Relaxed surfaces of Sr3Pd3In (Cmcm)

Miller indices refer to the conventional cell with roughly a = 4.5 Å, b = 11.5 Å, c = 14.7 Å. A slab's termination, or an adsorbate's site, needn't be the most stable one. Unless it was free, the lattice is the bulk crystal's, which may come from another functional.

A (010) slab (4 In, 12 Pd and 12 Sr atoms), relaxed in RPBE:
28
Lattice="4.5629 0 0 0 14.9524 0 0 0 27.9184" pbc="T T F"
Sr 0 1.665 7.972
Sr 0 5.811 7.972
Pd 2.281 3.738 8.883
Pd 2.281 1.287 10.25
Pd 2.281 6.189 10.25
In 0 7.552 11.021
In 0 14.877 11.021
Sr 0 3.738 11.126
Sr 0 11.214 11.067
Pd 2.281 8.799 11.959
Pd 2.281 13.629 11.959
Pd 2.281 11.214 13.371
Sr 2.281 1.573 13.577
Sr 2.281 5.903 13.577
Sr 0 9.049 14.342
Sr 0 13.379 14.342
Pd 0 3.738 14.548
Pd 0 1.323 15.959
Pd 0 6.153 15.959
Sr 2.281 11.214 16.792
In 2.281 0.076 16.897
Sr 2.281 3.738 16.851
In 2.281 7.401 16.897
Pd 0 8.763 17.669
Pd 0 13.665 17.669
Pd 0 11.214 19.036
Sr 2.281 9.141 19.947
Sr 2.281 13.288 19.947

A (010) slab with H added as an adsorbate (1 H, 8 In, 24 Pd and 24 Sr atoms), relaxed in RPBE with the first 40 atoms held:
57
Lattice="9.1258 0 0 0 14.9524 0 0 0 27.9184" pbc="T T F"
Sr 0 1.665 6.722
Sr 4.563 1.665 6.722
Sr 0 5.811 6.722
Sr 4.563 5.811 6.722
Pd 2.281 3.738 7.633
Pd 6.844 3.738 7.633
Pd 2.281 1.287 9
Pd 6.844 1.287 9
Pd 2.281 6.189 9
Pd 6.844 6.189 9
In 0 7.552 9.771
In 4.563 7.552 9.771
Sr 0 11.214 9.817
Sr 4.563 11.214 9.817
In 0 14.877 9.771
In 4.563 14.877 9.771
Sr 0 3.738 9.876
Sr 4.563 3.738 9.876
Pd 2.281 8.799 10.709
Pd 6.844 8.799 10.709
Pd 2.281 13.629 10.709
Pd 6.844 13.629 10.709
Pd 2.281 11.214 12.121
Pd 6.844 11.214 12.121
Sr 2.281 1.573 12.327
Sr 6.844 1.573 12.327
Sr 2.281 5.903 12.327
Sr 6.844 5.903 12.327
Sr 0 9.049 13.092
Sr 4.563 9.049 13.092
Sr 0 13.379 13.092
Sr 4.563 13.379 13.092
Pd 0 3.738 13.298
Pd 4.563 3.738 13.298
Pd 0 1.323 14.709
Pd 4.563 1.323 14.709
Pd 0 6.153 14.709
Pd 4.563 6.153 14.709
Sr 2.281 3.738 15.601
Sr 6.844 3.738 15.601
Sr 2.267 11.203 15.555
Sr 6.859 11.203 15.555
In 2.279 0.066 15.662
In 6.847 0.066 15.662
In 2.266 7.407 15.651
In 6.86 7.407 15.651
Pd 0 13.588 16.345
Pd 4.563 8.766 16.414
Pd 0 8.875 16.422
Pd 4.563 13.635 16.432
Pd 4.563 11.199 17.799
Pd 0 11.143 18.083
Sr 2.305 9.118 18.721
Sr 6.821 9.118 18.721
Sr 2.255 13.258 18.716
Sr 6.871 13.258 18.716
H 0 12.1 19.517

A (010) slab with H added as an adsorbate (1 H, 8 In, 24 Pd and 24 Sr atoms), relaxed in RPBE with the first 40 atoms held:
57
Lattice="9.1258 0 0 0 14.9524 0 0 0 27.9184" pbc="T T F"
Sr 0 1.665 6.722
Sr 4.563 1.665 6.722
Sr 0 5.811 6.722
Sr 4.563 5.811 6.722
Pd 2.281 3.738 7.633
Pd 6.844 3.738 7.633
Pd 2.281 1.287 9
Pd 6.844 1.287 9
Pd 2.281 6.189 9
Pd 6.844 6.189 9
In 0 7.552 9.771
In 4.563 7.552 9.771
Sr 0 11.214 9.817
Sr 4.563 11.214 9.817
In 0 14.877 9.771
In 4.563 14.877 9.771
Sr 0 3.738 9.876
Sr 4.563 3.738 9.876
Pd 2.281 8.799 10.709
Pd 6.844 8.799 10.709
Pd 2.281 13.629 10.709
Pd 6.844 13.629 10.709
Pd 2.281 11.214 12.121
Pd 6.844 11.214 12.121
Sr 2.281 1.573 12.327
Sr 6.844 1.573 12.327
Sr 2.281 5.903 12.327
Sr 6.844 5.903 12.327
Sr 0 9.049 13.092
Sr 4.563 9.049 13.092
Sr 0 13.379 13.092
Sr 4.563 13.379 13.092
Pd 0 3.738 13.298
Pd 4.563 3.738 13.298
Pd 0 1.323 14.709
Pd 4.563 1.323 14.709
Pd 0 6.153 14.709
Pd 4.563 6.153 14.709
Sr 2.281 3.738 15.601
Sr 6.844 3.738 15.601
Sr 2.331 11.258 15.57
Sr 6.797 11.257 15.569
In 2.299 0.079 15.679
In 6.826 0.079 15.679
In 2.299 7.391 15.67
In 6.827 7.39 15.67
Pd 0 13.616 16.294
Pd 0 8.705 16.415
Pd 4.563 8.828 16.425
Pd 4.563 13.675 16.507
Pd -0.001 11.167 17.661
Pd 4.564 11.254 17.86
Sr 2.295 9.176 18.7
Sr 6.831 9.174 18.699
Sr 1.964 13.409 18.847
Sr 7.155 13.407 18.845
H 9.123 14.14 20.107
